Relaxed surfaces of Sr2NiWO6 (I4/m)

Miller indices refer to the conventional cell with roughly a = 5.6 Å, c = 7.9 Å. A slab's termination, or an adsorbate's site, needn't be the most stable one. Unless it was free, the lattice is the bulk crystal's, which may come from another functional.

A (101) slab with H2O added as an adsorbate (2 H, 4 Ni, 25 O, 8 Sr and 4 W atoms), relaxed in r2SCAN with the first 23 atoms held:
43
Lattice="5.5457 0 0 0 9.6849 0 0 0 24.493" pbc="T T F"
Ni 0.096 3.197 7.028
O 1.791 3.677 7.405
O 5.278 1.484 7.523
O 1.427 9.016 7.612
O 4.38 4.336 7.664
O 2.491 6.293 7.697
Sr 0.027 6.512 7.713
O 4.266 8.633 7.693
Sr 2.783 1.41 7.816
W 0.003 9.554 8.596
W 2.781 4.813 8.71
O 1.208 5.215 9.715
O 4.135 0.556 9.825
O 1.252 0.872 9.78
O 2.986 3.18 9.78
O 0.221 8.024 9.805
Sr 2.783 8.049 9.797
O 3.914 5.753 9.914
Sr 5.513 3.053 10.092
Ni 2.773 1.509 10.997
Ni 0 6.351 10.997
O 1.631 6.949 12.079
O 4.294 2.145 12.213
Sr 0.023 9.651 11.956
O 1.413 2.459 12.161
Sr 2.759 4.638 12.185
O 5.331 4.675 12.178
O 4.315 7.473 12.322
O 2.621 9.543 12.266
W 2.716 7.888 13.29
W 5.538 3.121 13.401
Sr 2.75 1.661 14.212
O 1.068 8.378 14.189
O 1.289 4.047 14.294
Sr 5.473 6.162 14.258
O 0.198 1.506 14.413
O 4.128 3.736 14.373
O 3.014 6.462 14.374
O 3.706 9.036 14.768
Ni 5.479 9.496 15.175
H 2.536 9.263 15.852
O 1.778 0.067 16.343
H 1.893 9.614 17.285

A (101) slab with H2O added as an adsorbate (2 H, 4 Ni, 25 O, 8 Sr and 4 W atoms), relaxed in r2SCAN with the first 23 atoms held:
43
Lattice="5.5457 0 0 0 9.6849 0 0 0 24.493" pbc="T T F"
Ni 0.096 3.197 7.028
O 1.791 3.677 7.405
O 5.278 1.484 7.523
O 1.427 9.016 7.612
O 4.38 4.336 7.664
O 2.491 6.293 7.697
Sr 0.027 6.512 7.713
O 4.266 8.633 7.693
Sr 2.783 1.41 7.816
W 0.003 9.554 8.596
W 2.781 4.813 8.71
O 1.208 5.215 9.715
O 4.135 0.556 9.825
O 1.252 0.872 9.78
O 2.986 3.18 9.78
O 0.221 8.024 9.805
Sr 2.783 8.049 9.797
O 3.914 5.753 9.914
Sr 5.513 3.053 10.092
Ni 2.773 1.509 10.997
Ni 0 6.351 10.997
O 1.631 6.949 12.079
O 4.294 2.145 12.213
Sr 0.026 9.646 11.91
O 1.409 2.457 12.161
Sr 2.761 4.662 12.195
O 5.333 4.677 12.188
O 2.566 9.524 12.195
O 4.319 7.47 12.28
W 2.751 7.911 13.268
W 5.543 3.156 13.391
Sr 2.759 1.621 14.177
O 1.304 4.038 14.298
O 3.033 6.439 14.34
O 1.156 8.402 14.279
O 4.129 3.705 14.388
Sr 5.487 6.197 14.355
O 0.262 1.539 14.469
O 3.752 9.04 14.569
Ni 5.442 9.513 14.978
H 2.196 6.19 15.818
H 1.515 5.036 16.528
O 1.462 5.995 16.455

A (101) slab with NH3 added as an adsorbate (3 H, 1 N, 4 Ni, 24 O, 8 Sr and 4 W atoms), relaxed in r2SCAN with the first 23 atoms held:
44
Lattice="5.5457 0 0 0 9.6849 0 0 0 24.493" pbc="T T F"
Ni 0.096 3.197 7.028
O 1.791 3.677 7.405
O 5.278 1.484 7.523
O 1.427 9.016 7.612
O 4.38 4.336 7.664
O 2.491 6.293 7.697
Sr 0.027 6.512 7.713
O 4.266 8.633 7.693
Sr 2.783 1.41 7.816
W 0.003 9.554 8.596
W 2.781 4.813 8.71
O 1.208 5.215 9.715
O 4.135 0.556 9.825
O 1.252 0.872 9.78
O 2.986 3.18 9.78
O 0.221 8.024 9.805
Sr 2.783 8.049 9.797
O 3.914 5.753 9.914
Sr 5.513 3.053 10.092
Ni 2.773 1.509 10.997
Ni 0 6.351 10.997
O 1.631 6.949 12.079
O 4.294 2.145 12.213
Sr 0.02 9.638 11.953
O 1.411 2.471 12.156
Sr 2.761 4.654 12.174
O 5.321 4.673 12.183
O 2.605 9.539 12.226
O 4.305 7.469 12.315
W 2.711 7.909 13.299
W 0.001 3.122 13.413
Sr 2.762 1.637 14.119
Sr 5.476 6.184 14.216
O 1.059 8.403 14.183
O 1.286 4.071 14.293
O 0.251 1.515 14.435
O 4.126 3.709 14.387
O 3.019 6.489 14.392
O 3.684 9.084 14.692
Ni 5.416 9.488 15.205
H 2.199 9.246 16.117
N 1.365 9.543 16.65
H 1.539 0.768 17.065
H 1.262 8.889 17.418

A (101) slab with NH3 added as an adsorbate (3 H, 1 N, 4 Ni, 24 O, 8 Sr and 4 W atoms), relaxed in r2SCAN with the first 23 atoms held:
44
Lattice="5.5457 0 0 0 9.6849 0 0 0 24.493" pbc="T T F"
Ni 0.096 3.197 7.028
O 1.791 3.677 7.405
O 5.278 1.484 7.523
O 1.427 9.016 7.612
O 4.38 4.336 7.664
O 2.491 6.293 7.697
Sr 0.027 6.512 7.713
O 4.266 8.633 7.693
Sr 2.783 1.41 7.816
W 0.003 9.554 8.596
W 2.781 4.813 8.71
O 1.208 5.215 9.715
O 4.135 0.556 9.825
O 1.252 0.872 9.78
O 2.986 3.18 9.78
O 0.221 8.024 9.805
Sr 2.783 8.049 9.797
O 3.914 5.753 9.914
Sr 5.513 3.053 10.092
Ni 2.773 1.509 10.997
Ni 0 6.351 10.997
O 1.631 6.949 12.079
O 4.294 2.145 12.213
Sr 0.032 9.647 11.904
O 1.408 2.456 12.163
Sr 2.761 4.657 12.199
O 5.328 4.675 12.189
O 2.572 9.523 12.206
O 4.326 7.481 12.281
W 2.754 7.896 13.275
W 5.543 3.157 13.393
Sr 2.759 1.607 14.166
O 1.298 4.048 14.298
Sr 5.496 6.197 14.35
O 3.036 6.419 14.318
O 1.16 8.398 14.292
O 4.126 3.69 14.394
O 0.267 1.536 14.472
O 3.743 9.023 14.602
Ni 5.435 9.51 14.961
H 2.139 6.042 16.049
N 1.315 5.956 16.652
H 1.3 4.996 16.974
H 1.457 6.552 17.457

A (101) slab (4 Ni, 24 O, 8 Sr and 4 W atoms), relaxed in HSE06+D4 with the first 23 atoms held:
40
Lattice="5.5457 0 0 0 9.6849 0 0 0 24.493" pbc="T T F"
Ni 0.096 3.197 7.028
O 1.791 3.677 7.405
O 5.278 1.484 7.523
O 1.427 9.016 7.612
O 4.38 4.336 7.664
O 2.491 6.293 7.697
Sr 0.027 6.512 7.713
O 4.266 8.633 7.693
Sr 2.783 1.41 7.816
W 0.003 9.554 8.596
W 2.781 4.813 8.71
O 1.208 5.215 9.715
O 4.135 0.556 9.825
O 1.252 0.872 9.78
O 2.986 3.18 9.78
O 0.221 8.024 9.805
Sr 2.783 8.049 9.797
O 3.914 5.753 9.914
Sr 5.513 3.053 10.092
Ni 2.773 1.509 10.997
Ni 0 6.351 10.997
O 1.631 6.949 12.079
O 4.294 2.145 12.213
Sr 0.029 9.652 11.879
O 1.399 2.476 12.153
Sr 2.757 4.654 12.179
O 5.3 4.666 12.179
O 2.534 9.513 12.197
O 4.321 7.513 12.26
W 2.759 7.898 13.269
W 5.537 3.147 13.386
Sr 2.754 1.612 14.136
Sr 5.517 6.192 14.232
O 1.266 4.083 14.264
O 3.08 6.431 14.271
O 1.155 8.347 14.309
O 0.289 1.536 14.44
O 4.122 3.663 14.372
O 3.732 9.056 14.55
Ni 5.444 9.505 14.941

A (101) slab with H2O added as an adsorbate (2 H, 4 Ni, 25 O, 8 Sr and 4 W atoms), relaxed in HSE06+D4 with the first 23 atoms held:
43
Lattice="5.5457 0 0 0 9.6849 0 0 0 24.493" pbc="T T F"
Ni 0.096 3.197 7.028
O 1.791 3.677 7.405
O 5.278 1.484 7.523
O 1.427 9.016 7.612
O 4.38 4.336 7.664
O 2.491 6.293 7.697
Sr 0.027 6.512 7.713
O 4.266 8.633 7.693
Sr 2.783 1.41 7.816
W 0.003 9.554 8.596
W 2.781 4.813 8.71
O 1.208 5.215 9.715
O 4.135 0.556 9.825
O 1.252 0.872 9.78
O 2.986 3.18 9.78
O 0.221 8.024 9.805
Sr 2.783 8.049 9.797
O 3.914 5.753 9.914
Sr 5.513 3.053 10.092
Ni 2.773 1.509 10.997
Ni 0 6.351 10.997
O 1.631 6.949 12.079
O 4.294 2.145 12.213
Sr 0.023 9.649 11.89
O 1.397 2.472 12.144
Sr 2.755 4.664 12.179
O 5.312 4.666 12.182
O 2.539 9.515 12.179
O 4.301 7.496 12.263
W 2.745 7.922 13.254
W 5.537 3.153 13.378
Sr 2.748 1.632 14.139
O 1.295 4.042 14.264
Sr 5.485 6.197 14.307
O 3.059 6.466 14.318
O 1.141 8.385 14.254
O 0.278 1.539 14.436
O 4.133 3.687 14.375
O 3.726 9.075 14.529
Ni 5.434 9.512 14.956
H 2.205 6.207 15.786
H 1.527 4.993 16.368
O 1.471 5.954 16.395

A (101) slab with H2O added as an adsorbate (2 H, 4 Ni, 25 O, 8 Sr and 4 W atoms), relaxed in HSE06+D4 with the first 23 atoms held:
43
Lattice="5.5457 0 0 0 9.6849 0 0 0 24.493" pbc="T T F"
Ni 0.096 3.197 7.028
O 1.791 3.677 7.405
O 5.278 1.484 7.523
O 1.427 9.016 7.612
O 4.38 4.336 7.664
O 2.491 6.293 7.697
Sr 0.027 6.512 7.713
O 4.266 8.633 7.693
Sr 2.783 1.41 7.816
W 0.003 9.554 8.596
W 2.781 4.813 8.71
O 1.208 5.215 9.715
O 4.135 0.556 9.825
O 1.252 0.872 9.78
O 2.986 3.18 9.78
O 0.221 8.024 9.805
Sr 2.783 8.049 9.797
O 3.914 5.753 9.914
Sr 5.513 3.053 10.092
Ni 2.773 1.509 10.997
Ni 0 6.351 10.997
O 1.631 6.949 12.079
O 4.294 2.145 12.213
Sr 0.021 9.656 11.936
O 1.402 2.477 12.146
Sr 2.753 4.639 12.166
O 5.308 4.667 12.166
O 4.301 7.5 12.308
O 2.597 9.538 12.258
W 2.71 7.896 13.279
W 5.532 3.125 13.388
Sr 2.741 1.666 14.172
Sr 5.466 6.167 14.212
O 1.061 8.362 14.173
O 1.272 4.06 14.263
O 0.212 1.515 14.381
O 4.127 3.72 14.358
O 3.036 6.485 14.352
O 3.68 9.064 14.74
Ni 5.474 9.503 15.143
H 2.534 9.277 15.824
O 1.778 0.06 16.333
H 1.908 9.601 17.269

A (101) slab with NH3 added as an adsorbate (3 H, 1 N, 4 Ni, 24 O, 8 Sr and 4 W atoms), relaxed in HSE06+D4 with the first 23 atoms held:
44
Lattice="5.5457 0 0 0 9.6849 0 0 0 24.493" pbc="T T F"
Ni 0.096 3.197 7.028
O 1.791 3.677 7.405
O 5.278 1.484 7.523
O 1.427 9.016 7.612
O 4.38 4.336 7.664
O 2.491 6.293 7.697
Sr 0.027 6.512 7.713
O 4.266 8.633 7.693
Sr 2.783 1.41 7.816
W 0.003 9.554 8.596
W 2.781 4.813 8.71
O 1.208 5.215 9.715
O 4.135 0.556 9.825
O 1.252 0.872 9.78
O 2.986 3.18 9.78
O 0.221 8.024 9.805
Sr 2.783 8.049 9.797
O 3.914 5.753 9.914
Sr 5.513 3.053 10.092
Ni 2.773 1.509 10.997
Ni 0 6.351 10.997
O 1.631 6.949 12.079
O 4.294 2.145 12.213
Sr 0.017 9.643 11.933
O 1.399 2.489 12.143
Sr 2.752 4.656 12.153
O 5.295 4.665 12.171
O 2.578 9.535 12.219
O 4.287 7.496 12.302
W 2.703 7.919 13.289
W 5.538 3.127 13.4
Sr 2.751 1.646 14.083
Sr 5.466 6.188 14.171
O 1.046 8.385 14.161
O 1.267 4.087 14.26
O 0.261 1.526 14.407
O 4.124 3.694 14.372
O 3.038 6.516 14.375
O 3.652 9.113 14.667
Ni 5.413 9.496 15.171
H 2.198 9.247 16.066
N 1.373 9.52 16.625
H 1.546 0.73 17.068
H 1.284 8.837 17.366
